Relaxed point defects in Cd2Si2As3P (C2)

Each is one defect in a periodic cell, named by the atoms that it adds and removes. Nearby atoms may have rearranged, and its site needn't be the most stable one. Unless it was free, the lattice is the bulk crystal's, which may come from another functional.

As in place of one Si atom (As37Cd24P12Si23, charge +1), relaxed in r2SCAN:
96
Lattice="-12.2433 5.8816 -0.0454 0.6154 -8.8225 10.3241 6.7371 5.8816 10.3468" pbc="T T T"
P -7.499 4.631 2.549
P -1.436 1.651 2.574
Si -3.239 2.889 3.204
Si -9.329 5.786 3.2
As -11.142 4.351 3.628
As -5.005 1.398 3.655
Cd -7.001 2.938 4.441
Cd -0.884 -0.017 4.485
As -8.873 1.176 5.121
As -8.848 7.059 5.128
As -2.763 -1.77 5.151
As -2.744 4.123 5.15
Cd -10.721 2.941 5.824
Cd -4.612 -0.002 5.863
Cd 1.532 2.892 5.93
Cd -4.607 5.888 5.859
As -0.489 -4.462 6.648
As -6.617 -1.529 6.627
As -6.606 4.356 6.624
As -0.502 1.408 6.657
Si -2.298 -3.017 7.105
Si -8.414 -0.074 7.073
Si -2.297 2.87 7.108
Si -8.404 5.807 7.086
P -4.135 -4.18 7.73
P -10.249 -1.246 7.705
P 1.993 -1.237 7.738
P -4.134 1.7 7.726
P -4.131 7.581 7.732
P 1.987 4.638 7.755
Si 0.14 -5.985 8.337
Si -5.977 -3.017 8.344
Si -5.966 2.873 8.346
Si -5.973 8.741 8.341
Si 0.153 -0.081 8.372
Si 0.146 5.804 8.368
As -1.645 -1.538 8.825
As -7.763 1.408 8.791
As -1.646 4.346 8.827
As -7.768 7.288 8.808
Cd -3.652 -5.882 9.597
Cd -9.774 -2.973 9.551
Cd 2.52 -2.918 9.614
Cd -3.633 0.008 9.606
Cd 2.485 2.938 9.633
Cd -3.634 5.886 9.607
As 0.564 -4.641 10.256
As -5.505 -1.763 10.295
As 0.615 1.175 10.319
As -5.5 4.12 10.3
As 0.618 7.054 10.319
As -5.507 9.987 10.298
Cd -7.304 0.052 10.991
Cd -1.236 2.945 11.027
Cd 4.864 5.849 11.006
Cd -7.353 5.883 11.004
Cd -1.242 8.813 11.022
Cd -1.302 -2.895 11.053
As -9.273 -1.558 11.745
As -3.267 -4.471 11.794
As 2.879 -1.526 11.814
As -3.236 1.413 11.797
As 2.87 4.351 11.825
As -3.244 7.295 11.799
Si -5.028 2.874 12.25
As 1.084 -5.948 12.272
Si -5.056 -3.006 12.257
Si 1.081 -0.069 12.272
Si 1.072 5.808 12.274
Si -5.044 8.745 12.254
P -0.761 -1.225 12.908
P -6.863 1.709 12.891
P 5.357 1.703 12.923
P -0.763 4.643 12.901
Si 3.551 -2.992 13.53
Si -2.608 -0.068 13.524
Si 3.516 2.863 13.542
Si -2.605 5.806 13.517
As -4.394 -1.539 13.979
As 1.722 1.405 13.998
As -4.397 4.347 13.98
As 1.754 -4.437 14.085
Cd -0.296 -2.909 14.787
Cd -6.367 0.008 14.764
Cd 5.858 0.003 14.794
Cd -0.266 2.945 14.776
As 3.976 -1.759 15.499
As -2.13 1.18 15.473
Cd 2.119 0.011 16.199
Cd -3.99 2.936 16.171
As 0.125 -1.521 16.979
As -5.995 1.416 16.953
Si 4.44 -3.027 17.442
Si -1.683 -0.074 17.424
As -1.025 1.397 19.149
As 5.075 -1.536 19.16

P in place of one Si atom (As36Cd24P13Si23, charge +1), relaxed in r2SCAN:
96
Lattice="-12.2433 5.8816 -0.0454 0.6154 -8.8225 10.3241 6.7371 5.8816 10.3468" pbc="T T T"
P -7.516 4.651 2.54
P -1.343 1.709 2.555
Si -3.203 2.905 3.189
Si -9.35 5.805 3.2
As -4.973 1.41 3.643
As -11.138 4.341 3.632
Cd -6.989 2.945 4.422
Cd -0.868 -0.007 4.471
As -8.859 1.178 5.114
As -8.855 7.06 5.134
As -2.749 -1.764 5.152
As -2.744 4.123 5.155
Cd -10.719 2.926 5.83
Cd -4.606 0.003 5.855
Cd 1.514 2.898 5.9
Cd -4.611 5.887 5.856
As -6.612 -1.526 6.626
As -6.608 4.352 6.619
As -0.482 -4.476 6.674
As -0.505 1.404 6.657
Si -2.288 -3.016 7.11
Si -8.41 -0.072 7.07
Si -2.297 2.866 7.111
Si -8.408 5.801 7.09
P -4.131 -4.175 7.729
P -10.245 -1.248 7.702
P 1.987 -1.246 7.743
P -4.134 1.697 7.729
P 1.979 4.628 7.739
P -4.128 7.577 7.73
Si -5.976 -3.015 8.343
Si -5.97 2.869 8.344
Si -5.971 8.736 8.341
Si 0.148 -5.998 8.37
Si 0.152 -0.081 8.376
Si 0.147 5.803 8.364
As -1.639 -1.545 8.84
As -7.769 1.407 8.791
As -1.644 4.345 8.827
As -7.769 7.285 8.81
Cd -3.651 -5.881 9.593
Cd -9.775 -2.964 9.56
Cd 2.512 -2.925 9.629
Cd -3.637 -0.001 9.609
Cd 2.49 2.949 9.632
Cd -3.634 5.883 9.607
As 0.6 -4.702 10.34
As -5.521 -1.756 10.295
As 0.624 1.18 10.32
As -5.502 4.116 10.298
As 0.622 7.052 10.316
As -5.501 9.981 10.3
Cd -7.343 0.037 10.989
Cd -1.232 2.946 11.03
Cd -7.348 5.884 11.008
Cd 4.89 5.864 11.022
Cd -1.238 8.815 11.021
Cd -1.271 -2.91 11.06
As -3.262 -4.461 11.785
As -9.37 -1.509 11.767
As 2.882 -1.524 11.817
As -3.234 1.413 11.796
As 2.892 4.362 11.825
As -3.24 7.294 11.799
Si -5.031 2.868 12.248
P 1.07 -5.956 12.274
Si -5.06 -3 12.253
Si 1.084 -0.065 12.274
Si 1.085 5.812 12.273
Si -5.042 8.738 12.257
P -0.753 -1.224 12.912
P -6.867 1.694 12.882
P 5.364 1.694 12.937
P -0.752 4.646 12.902
Si 3.536 -3.022 13.514
Si -2.602 -0.067 13.524
Si 3.526 2.866 13.545
Si -2.6 5.803 13.515
As 1.716 -4.497 14.002
As -4.391 -1.537 13.976
As 1.729 1.41 13.998
As -4.397 4.344 13.978
Cd -0.288 -2.921 14.783
Cd -6.369 0.004 14.764
Cd 5.852 -0.012 14.813
Cd -0.262 2.946 14.778
As 3.96 -1.785 15.488
As -2.127 1.181 15.472
Cd 2.127 0.01 16.198
Cd -3.989 2.935 16.17
As 0.13 -1.522 16.975
As -5.993 1.412 16.954
Si 4.436 -3.036 17.44
Si -1.682 -0.075 17.423
As -1.026 1.4 19.149
As 5.073 -1.547 19.164

Si in place of one As atom (As35Cd24P12Si25, charge -1), relaxed in r2SCAN:
96
Lattice="-12.2433 5.8816 -0.0454 0.6154 -8.8225 10.3241 6.7371 5.8816 10.3468" pbc="T T T"
P -1.371 1.7 2.59
P -7.502 4.631 2.564
Si -3.216 2.863 3.184
Si -9.34 5.795 3.179
As -11.137 4.339 3.641
As -5.016 1.407 3.652
Cd -7.009 2.937 4.441
Cd -0.894 0.003 4.454
As -2.754 -1.769 5.149
As -8.879 1.172 5.133
As -2.744 4.119 5.14
As -8.867 7.051 5.129
Cd -4.604 5.88 5.848
Cd -4.605 0 5.855
Cd -10.746 2.935 5.856
Cd 1.517 2.94 5.869
As -0.505 -4.48 6.645
As -6.612 -1.525 6.632
As -6.613 4.358 6.629
As -0.487 1.413 6.65
Si -2.288 -3.014 7.106
Si -8.42 -0.077 7.095
Si -2.289 2.868 7.095
Si -8.424 5.802 7.086
P -4.129 -4.184 7.734
P -10.266 -1.239 7.695
P -4.123 1.702 7.726
P -4.13 7.584 7.726
P 1.997 -1.251 7.776
P 1.984 4.632 7.753
Si -5.97 -3.019 8.349
Si -5.967 2.859 8.34
Si 0.154 -5.927 8.411
Si 0.148 -0.084 8.369
Si 0.152 5.806 8.371
Si -5.969 8.752 8.35
As -1.649 -1.539 8.834
As -7.775 1.43 8.797
As -1.645 4.345 8.826
As -7.763 7.288 8.802
Cd -3.601 -5.873 9.623
Cd 2.377 -3.016 9.65
Cd -9.755 -2.902 9.594
Cd -3.638 -0.006 9.603
Cd 2.484 2.939 9.634
Cd -3.636 5.884 9.606
Si 0.62 -4.71 10.319
As -5.518 -1.764 10.302
As 0.618 1.173 10.323
As -5.501 4.115 10.293
As 0.627 7.064 10.321
As -5.5 10.013 10.299
Cd -1.132 -3.017 11.004
Cd -7.395 0.002 10.988
Cd -1.238 2.934 11.026
Cd -7.366 5.875 11.003
Cd 4.88 5.913 11.042
Cd -1.237 8.826 11.024
As -3.236 -4.444 11.808
As -9.376 -1.531 11.809
As 2.879 -1.533 11.816
As -3.247 1.41 11.799
As 2.88 4.36 11.82
As -3.247 7.298 11.8
Si 1.063 -5.925 12.233
Si -5.049 2.866 12.25
Si -5.053 -3.022 12.255
Si 1.076 -0.085 12.277
Si 1.073 5.808 12.276
Si -5.05 8.756 12.254
P -0.772 -1.253 12.875
P -6.888 1.699 12.871
P 5.356 1.703 12.915
P -0.766 4.639 12.901
Si 3.51 -3.018 13.54
Si -2.595 -0.084 13.514
Si 3.517 2.866 13.54
Si -2.607 5.807 13.523
As 1.732 -4.489 14
As -4.4 -1.534 13.974
As 1.722 1.404 13.999
As -4.406 4.346 13.975
Cd -6.395 0.002 14.75
Cd -0.252 -2.941 14.755
Cd 5.845 0.006 14.803
Cd -0.265 2.944 14.786
As 3.985 -1.772 15.493
As -2.139 1.175 15.468
Cd 2.136 0 16.204
Cd -3.988 2.945 16.182
As -5.999 1.408 16.947
As 0.123 -1.533 16.968
Si -1.674 -0.072 17.425
Si 4.436 -3.023 17.451
As 5.097 -1.541 19.149
As -1.039 1.412 19.15
